Relaxed structures: Fm-3m ErAs(100) on P-3m1 Ta2C(0001)

6 cells of ErAs(100) on 12 of Ta2C(0001), with [01-3] along [11-20]; the film is strained by +4.1% and −2.8% in the plane and +0.1% along its normal. The learned potential PET-MAD placed the film on the substrate, for up to three pairs of terminations. DFT then relaxed up to 6 Å on each side of the interface, with the rest of the substrate held and the rest of the film rigid, and the same atoms of each slab alone.

The interface (30 As, 36 C, 30 Er and 72 Ta atoms), relaxed in r2SCAN+rVV10:
168
Lattice="-9.3079 0 0 3.1026 -10.7478 0 0 0 40.32" pbc="T T F"
Ta -4.653 -9.848 6.84
Ta -1.55 -9.848 6.84
Ta 1.552 -9.848 6.84
Ta -6.204 -7.161 6.84
Ta -3.101 -7.161 6.84
Ta 0.001 -7.161 6.84
Ta -7.755 -4.474 6.84
Ta -4.653 -4.474 6.84
Ta -1.55 -4.474 6.84
Ta -6.204 -1.787 6.84
Ta -3.101 -1.787 6.84
Ta 0.001 -1.787 6.84
C -6.201 -10.743 8.107
C -3.098 -10.743 8.107
C 0.005 -10.743 8.107
C -4.649 -8.056 8.107
C -1.547 -8.056 8.107
C 1.556 -8.056 8.107
C -6.201 -5.37 8.107
C -3.098 -5.37 8.107
C 0.005 -5.37 8.107
C -7.752 -2.683 8.107
C -4.649 -2.683 8.107
C -1.547 -2.683 8.107
Ta -6.2 -8.953 9.353
Ta -3.098 -8.953 9.353
Ta 0.005 -8.953 9.353
Ta -4.649 -6.266 9.353
Ta -1.546 -6.266 9.353
Ta 1.556 -6.266 9.353
Ta -6.2 -3.579 9.353
Ta -3.098 -3.579 9.353
Ta 0.005 -3.579 9.353
Ta -7.752 -0.892 9.353
Ta -4.649 -0.892 9.353
Ta -1.546 -0.892 9.353
Ta -4.654 -9.852 11.768
Ta -1.551 -9.852 11.768
Ta 1.551 -9.852 11.768
Ta -6.205 -7.165 11.768
Ta -3.103 -7.165 11.768
Ta 0 -7.165 11.768
Ta -7.757 -4.478 11.768
Ta -4.654 -4.478 11.768
Ta -1.551 -4.478 11.768
Ta -6.205 -1.791 11.768
Ta -3.103 -1.791 11.768
Ta 0 -1.791 11.768
C -4.654 -8.061 13.021
C -1.551 -8.061 13.021
C 1.551 -8.061 13.021
C -6.205 -5.374 13.021
C -3.103 -5.374 13.021
C 0 -5.374 13.021
C -7.757 -2.687 13.021
C -4.654 -2.687 13.021
C -1.551 -2.687 13.021
C -6.205 0 13.021
C -3.103 0 13.021
C 0 0 13.021
Ta -6.205 -8.957 14.273
Ta -3.103 -8.957 14.273
Ta 0 -8.957 14.273
Ta -4.654 -6.269 14.273
Ta -1.551 -6.269 14.273
Ta 1.551 -6.269 14.273
Ta -6.205 -3.583 14.273
Ta -3.103 -3.583 14.273
Ta 0 -3.583 14.273
Ta -7.757 -0.896 14.273
Ta -4.654 -0.896 14.273
Ta -1.551 -0.896 14.273
Ta -4.669 -9.858 16.706
Ta -1.562 -9.852 16.694
Ta 1.541 -9.885 16.743
Ta -6.205 -7.195 16.742
Ta -0.014 -7.188 16.712
Ta -7.739 -4.525 16.701
Ta -4.638 -4.515 16.738
Ta -1.551 -4.5 16.721
Ta -6.183 -1.814 16.672
Ta -3.073 -1.8 16.732
Ta -0.007 -1.806 16.703
Ta -3.127 -7.164 16.775
C -7.708 -2.722 17.876
C -4.628 -2.703 17.921
C -6.217 -0.004 17.907
C -4.675 -8.072 18.011
C -1.589 -8.052 17.977
C 1.543 -8.089 17.957
C -6.201 -5.404 17.978
C -3.101 -5.378 18.019
C 0.023 -5.385 17.959
C -1.53 -2.696 17.971
C -3.092 -0.011 18.002
C -0.002 -0.028 17.961
Ta 0.072 -3.562 19.128
Ta -7.739 -0.948 19.112
Ta -4.679 -0.883 19.125
Ta -6.219 -9.009 19.218
Ta -3.128 -8.994 19.208
Ta -0.062 -8.95 19.176
Ta 1.534 -6.326 19.194
Ta -1.524 -6.225 19.234
Ta -6.174 -3.574 19.166
Ta -3.082 -3.561 19.212
Ta -4.677 -6.272 19.361
Ta -1.513 -0.928 19.36
As -1.693 -9.972 21.273
As -7.544 -2.677 21.281
As 0.058 -6.404 21.55
As -5.502 -7.953 21.623
As -3.676 -4.716 21.611
Er -4.965 -10.691 21.93
Er -6.532 -5.295 21.943
Er -4.154 -1.951 21.926
Er 1.109 -9.035 21.989
Er -2.673 -7.367 21.96
Er -0.963 -3.745 21.972
As -1.467 -0.994 21.996
As 0.873 -9.027 24.748
Er -5.587 -8.102 24.707
As -2.746 -7.273 24.72
Er 0.078 -6.358 24.712
As -6.419 -5.43 24.714
Er -3.582 -4.596 24.71
As -0.735 -3.69 24.741
As -4.373 -1.901 24.697
Er -1.476 -0.986 24.733
As -7.895 -0.053 24.699
Er -1.954 -9.953 24.781
Er -7.211 -2.754 24.767
As -1.997 -9.936 27.564
Er 0.848 -9.041 27.564
As -5.616 -8.145 27.564
Er -2.772 -7.25 27.564
As 0.072 -6.354 27.564
Er -6.392 -5.458 27.564
As -3.548 -4.562 27.564
Er -0.704 -3.667 27.564
As -7.168 -2.771 27.564
Er -4.323 -1.876 27.564
As -1.479 -0.98 27.564
Er -7.943 -0.084 27.564
As 0.843 -9.037 30.449
As -2.777 -7.246 30.449
As -6.397 -5.454 30.449
As -0.709 -3.663 30.449
As -4.328 -1.872 30.449
As -7.948 -0.08 30.449
Er -1.997 -9.933 30.48
Er -5.617 -8.142 30.48
Er 0.071 -6.351 30.48
Er -3.549 -4.559 30.48
Er -7.169 -2.768 30.48
Er -1.48 -0.977 30.48
Er 0.842 -9.037 33.276
Er -2.778 -7.245 33.276
Er -6.398 -5.454 33.276
Er -0.71 -3.663 33.276
Er -4.33 -1.871 33.276
Er -7.949 -0.08 33.276
As -2 -9.932 33.427
As -5.62 -8.14 33.427
As 0.068 -6.349 33.427
As -3.551 -4.558 33.427
As -7.171 -2.767 33.427
As -1.483 -0.975 33.427

The strained slab of Fm-3m ErAs(100) alone (30 As and 30 Er atoms), relaxed in r2SCAN+rVV10:
60
Lattice="-9.3079 0 0 3.1026 -10.7478 0 0 0 25.6" pbc="T T F"
As -1.956 -9.986 7.022
As -5.575 -8.194 7.022
As 0.113 -6.403 7.022
As -3.507 -4.612 7.022
As -7.127 -2.82 7.022
As -1.439 -1.029 7.022
Er 0.888 -9.09 7.188
Er -2.732 -7.298 7.188
Er -6.352 -5.507 7.188
Er -0.664 -3.716 7.188
Er -4.283 -1.925 7.188
Er -7.903 -0.133 7.188
Er -1.956 -9.986 9.927
Er -5.575 -8.194 9.927
Er 0.113 -6.403 9.927
Er -3.507 -4.612 9.927
Er -7.127 -2.821 9.927
Er -1.439 -1.029 9.927
As 0.888 -9.09 9.959
As -2.732 -7.299 9.959
As -6.351 -5.507 9.959
As -0.663 -3.716 9.959
As -4.283 -1.925 9.959
As -7.903 -0.134 9.959
As -1.955 -9.986 12.8
Er 0.889 -9.091 12.8
As -5.575 -8.195 12.8
Er -2.731 -7.299 12.8
As 0.113 -6.404 12.8
Er -6.351 -5.508 12.8
As -3.507 -4.612 12.8
Er -0.662 -3.717 12.8
As -7.126 -2.821 12.8
Er -4.282 -1.925 12.8
As -1.438 -1.03 12.8
Er -7.902 -0.134 12.8
Er -1.956 -9.983 15.717
As 0.884 -9.087 15.685
Er -5.576 -8.192 15.717
As -2.736 -7.295 15.685
Er 0.112 -6.4 15.717
As -6.356 -5.504 15.685
Er -3.508 -4.609 15.717
As -0.668 -3.713 15.685
Er -7.127 -2.818 15.717
As -4.287 -1.921 15.685
Er -1.439 -1.026 15.717
As -7.907 -0.13 15.685
Er 0.883 -9.086 18.513
Er -2.737 -7.295 18.513
Er -6.357 -5.504 18.513
Er -0.669 -3.712 18.513
Er -4.288 -1.921 18.513
Er -7.908 -0.13 18.513
As -1.959 -9.982 18.663
As -5.579 -8.19 18.663
As 0.109 -6.399 18.663
As -3.51 -4.608 18.663
As -7.13 -2.816 18.663
As -1.442 -1.025 18.663
